Relaxed surfaces of HfTi3Si2 (Fmm2)

Miller indices refer to the conventional cell with roughly a = 5.1 Å, b = 8.9 Å, c = 8.7 Å. A slab's termination, or an adsorbate's site, needn't be the most stable one. Unless it was free, the lattice is the bulk crystal's, which may come from another functional.

A (111) slab (4 Hf, 8 Si and 12 Ti atoms), relaxed in r2SCAN with the first 10 atoms held:
24
Lattice="5.0375 0 0 -1.2353 4.9604 0 0 0 29.3805" pbc="T T F"
Si 2.567 4.778 11.738
Ti 1.265 0.586 12.123
Ti 1.265 3.053 13.321
Si 3.802 3.831 13.687
Hf 3.648 1.159 14.083
Ti 1.278 0.569 15.298
Si 0 2.884 15.636
Ti 2.5 3.653 16.021
Ti 3.736 1.16 17.22
Si 1.235 1.937 17.586
Ti 1.552 4.398 7.645
Si 1.337 1.711 7.727
Ti 3.85 2.475 8.359
Ti 0.01 0.032 9.398
Si 2.539 0.803 9.794
Hf 1.171 3.095 10.132
Ti 3.848 2.459 11.404
Hf -0.155 4.228 17.972
Ti 2.516 3.585 19.254
Si 2.494 0.959 19.55
Ti -0.052 1.727 19.946
Ti -0.104 4.233 20.981
Si 3.686 0.022 21.589
Hf 2.196 2.315 21.804

A (111) slab (4 Hf, 8 Si and 12 Ti atoms), relaxed in r2SCAN with the first 10 atoms held:
24
Lattice="5.0375 0 0 -1.2353 4.9604 0 0 0 29.397" pbc="T T F"
Si 3.802 3.831 11.765
Hf 3.648 1.159 12.161
Ti 1.278 0.569 13.376
Si 0 2.884 13.714
Ti 2.5 3.653 14.099
Ti 3.736 1.16 15.298
Si 1.235 1.937 15.664
Hf -0.154 4.225 16.06
Ti 2.514 3.635 17.275
Si 2.471 0.991 17.613
Ti -1.139 4.877 7.694
Si 2.596 0.735 7.764
Hf 1.242 3.014 8.298
Ti 3.842 2.48 9.456
Si 2.523 4.784 9.825
Ti 1.224 0.586 10.147
Ti 1.27 3.054 11.398
Ti -0.066 1.758 17.994
Ti -0.013 4.221 19.248
Si 3.751 0.027 19.546
Hf 2.343 2.322 19.983
Ti -0.095 1.745 21.052
Si 3.704 4.08 21.62
Ti 1.143 4.853 21.713

A (131) slab (5 Hf, 10 Si and 15 Ti atoms), relaxed in r2SCAN with the first 10 atoms held:
30
Lattice="5.0375 0 0 1.3317 7.8854 0 0 0 26.0368" pbc="T T F"
Ti 2.61 3.909 10.966
Si 5.134 7.541 11.179
Si 1.332 5.754 12.405
Hf 2.413 1.449 12.654
Ti 5.067 3.472 12.929
Ti 3.832 6.232 13.12
Ti 5.081 0.335 13.418
Si 2.567 3.967 13.632
Si 3.802 2.18 14.858
Hf 1.177 5.76 15.107
Si 4.992 5.128 7.464
Hf 1.28 0.625 7.786
Ti 3.844 2.736 8.12
Ti 2.578 5.489 8.297
Si 1.319 3.248 8.623
Ti 5.184 7.487 8.58
Si 2.56 1.45 9.957
Hf 4.992 5.007 10.204
Ti 2.593 7.068 10.48
Ti 5.075 1.906 10.621
Ti 3.819 7.794 15.418
Ti 1.275 2.643 15.568
Ti 3.832 4.654 15.854
Si 5.022 0.39 16.046
Si 2.575 6.44 17.411
Hf 3.71 2.222 17.555
Ti 1.259 4.202 17.765
Ti 5.074 6.99 17.914
Ti 1.258 1.104 18.126
Si 3.896 4.691 18.552

A (001) slab (4 Hf, 8 Si and 12 Ti atoms), relaxed in r2SCAN with the first 12 atoms held:
24
Lattice="4.9891 0 0 -2.4945 4.462 0 0 0 31.0993" pbc="T T F"
Ti 2.495 0 11.876
Si -1.247 2.231 12.637
Si 1.247 2.231 12.637
Hf 0 0 13.525
Ti 2.495 1.371 14.846
Ti 0 3.091 14.846
Ti 0 0 16.253
Si -1.247 2.231 17.013
Si 1.247 2.231 17.013
Hf 2.495 0 17.902
Ti 0 1.371 19.223
Ti 2.495 3.091 19.223
Ti 0 0 7.693
Si -1.247 2.231 8.246
Si 1.247 2.231 8.246
Hf 2.495 0 9.14
Ti 0 1.383 10.456
Ti 2.495 3.079 10.456
Ti 2.495 0 20.69
Si -1.247 2.231 21.373
Si 1.247 2.231 21.373
Hf 0 0 22.42
Ti 2.495 1.358 23.472
Ti 0 3.104 23.472

A (113) slab (5 Hf, 10 Si and 15 Ti atoms), relaxed in r2SCAN with the first 9 atoms held:
30
Lattice="5.1119 0 0 -1.4601 7.8627 0 0 0 25.9076" pbc="T T F"
Ti 2.414 6.897 10.92
Si 1.339 2.606 11.136
Si 0.121 0.797 12.348
Ti 2.698 4.391 12.599
Ti 0 6.427 12.928
Hf 2.677 1.291 13.086
Ti -0.02 3.279 13.344
Si 2.556 6.851 13.56
Si 1.339 5.042 14.772
Si 1.412 0.221 7.469
Ti 3.891 3.693 7.929
Ti 1.217 5.729 8.123
Hf 3.894 0.652 8.199
Ti 1.248 2.61 8.556
Si 3.784 6.254 8.626
Si 2.542 4.425 9.953
Ti 1.478 0.14 10.178
Ti 3.899 2.181 10.493
Hf -0.018 4.899 10.629
Ti 0.238 0.762 15.067
Ti 2.68 2.815 15.409
Hf 3.892 5.532 15.507
Ti 1.205 7.55 15.763
Si 0.123 3.213 15.974
Si 3.975 1.411 17.295
Ti 1.419 5.029 17.388
Ti -1.27 7.097 17.75
Hf 1.439 1.992 17.979
Ti 3.917 3.991 18.038
Si 1.198 7.362 18.434

A (010) slab (4 Hf, 8 Si and 12 Ti atoms), relaxed in r2SCAN with the first 12 atoms held:
24
Lattice="4.9891 0 0 -2.4945 4.3765 0 0 0 31.4764" pbc="T T F"
Ti 2.495 2.989 11.962
Si 1.247 0.822 12.821
Si 3.742 0.822 12.821
Ti 0 2.989 13.681
Ti 2.495 1.582 15.052
Hf 2.495 4.31 15.052
Ti 0 2.989 16.424
Si 1.247 0.822 17.283
Si 3.742 0.822 17.283
Ti 2.495 2.989 18.143
Ti 0 1.582 19.514
Hf 0 4.31 19.514
Ti 0 2.979 7.764
Si 1.234 0.799 8.313
Si 3.755 0.799 8.313
Ti 2.495 2.965 9.221
Ti 0 1.573 10.572
Hf 0 4.315 10.573
Ti 2.495 3.006 20.948
Si 1.234 0.835 21.733
Si 3.755 0.835 21.733
Ti 0 3.019 22.707
Ti 2.495 1.701 23.769
Hf 0 0.032 23.96

A (101) slab (5 Hf, 10 Si and 15 Ti atoms), relaxed in r2SCAN with the first 8 atoms held:
30
Lattice="5.0375 0 0 0 8.9239 0 0 0 25.0195" pbc="T T F"
Ti 3.845 4.462 11.018
Hf 2.413 0 11.834
Si 3.802 2.231 12.478
Ti 1.265 3.091 12.488
Ti 1.265 5.833 12.488
Si 3.802 6.693 12.478
Ti 0.043 0 13.185
Hf 3.648 4.462 14.002
Hf 4.97 0 7.632
Si 1.341 2.187 8.003
Si 1.341 6.737 8.003
Ti 3.856 2.953 8.297
Ti 3.856 5.971 8.297
Ti 2.566 0 8.97
Hf 1.214 4.462 9.469
Ti 5.026 1.368 10.284
Si 2.516 2.245 10.338
Si 2.516 6.679 10.338
Ti 5.026 7.556 10.284
Si 0.053 2.243 14.63
Si 0.053 6.681 14.63
Ti 2.546 1.379 14.688
Ti 2.546 7.545 14.688
Ti 1.249 4.462 15.52
Hf 4.931 0 16.114
Ti 3.723 2.963 16.678
Ti 3.723 5.961 16.678
Si 1.226 2.264 16.954
Si 1.226 6.66 16.954
Ti 2.459 0 17.234

A (110) slab (5 Hf, 10 Si and 15 Ti atoms), relaxed in r2SCAN:
30
Lattice="5.1119 0 0 0 8.753 0 0 0 25.0479" pbc="T T F"
Ti 1.446 5.771 7.777
Si 0.106 3.575 8.028
Si 0.118 7.903 8.058
Hf 2.67 8.711 8.19
Ti 2.679 2.9 8.31
Ti 3.945 5.758 8.956
Ti 0.245 1.386 9.532
Hf 1.482 4.428 10.341
Ti 1.492 7.184 10.323
Si 4.049 7.953 10.344
Si 4.054 3.537 10.367
Ti 2.648 1.384 10.937
Ti 4.141 5.767 11.846
Hf 0.243 0.089 12.524
Ti 0.243 2.791 12.524
Si 2.799 3.526 12.524
Si 2.799 7.954 12.524
Ti 1.456 5.767 13.202
Ti 2.949 1.384 14.111
Si 1.544 3.537 14.681
Hf 4.116 4.428 14.707
Ti 4.105 7.184 14.725
Si 1.549 7.953 14.704
Ti 0.241 1.386 15.516
Ti 1.653 5.758 16.091
Ti 2.919 2.9 16.738
Hf 2.928 8.711 16.858
Si 0.379 3.575 17.019
Si 0.367 7.903 16.99
Ti 4.151 5.771 17.27

A (100) slab (5 Hf, 10 Si and 15 Ti atoms), relaxed in r2SCAN:
30
Lattice="6.25 0 0 -0.1209 6.2489 0 0 0 27.4727" pbc="T T F"
Si 4.149 0.892 7.586
Hf 3.048 3.112 8.707
Ti 1.981 0.041 8.873
Ti 6.198 1.974 8.86
Ti 5.035 5.135 8.882
Si 0.911 4.111 9.923
Si 4.074 0.995 9.992
Hf 0.037 0.045 11.226
Ti 1.963 2.015 11.202
Ti 5.018 3.158 11.18
Ti 3.048 5.088 11.196
Si 4.076 0.987 12.498
Si 0.898 4.099 12.479
Ti 1.939 0.038 13.736
Ti -0.001 1.956 13.736
Hf 3.111 3.188 13.736
Ti 5.028 5.127 13.736
Si 4.076 0.987 14.974
Si 0.898 4.099 14.994
Hf 0.037 0.045 16.247
Ti 1.963 2.015 16.27
Ti 5.018 3.158 16.292
Ti 3.048 5.088 16.276
Si 4.074 0.995 17.481
Si 0.911 4.111 17.55
Ti 1.981 0.041 18.6
Ti 6.198 1.974 18.613
Ti 5.035 5.135 18.591
Hf 3.048 3.112 18.766
Si 4.149 0.892 19.886
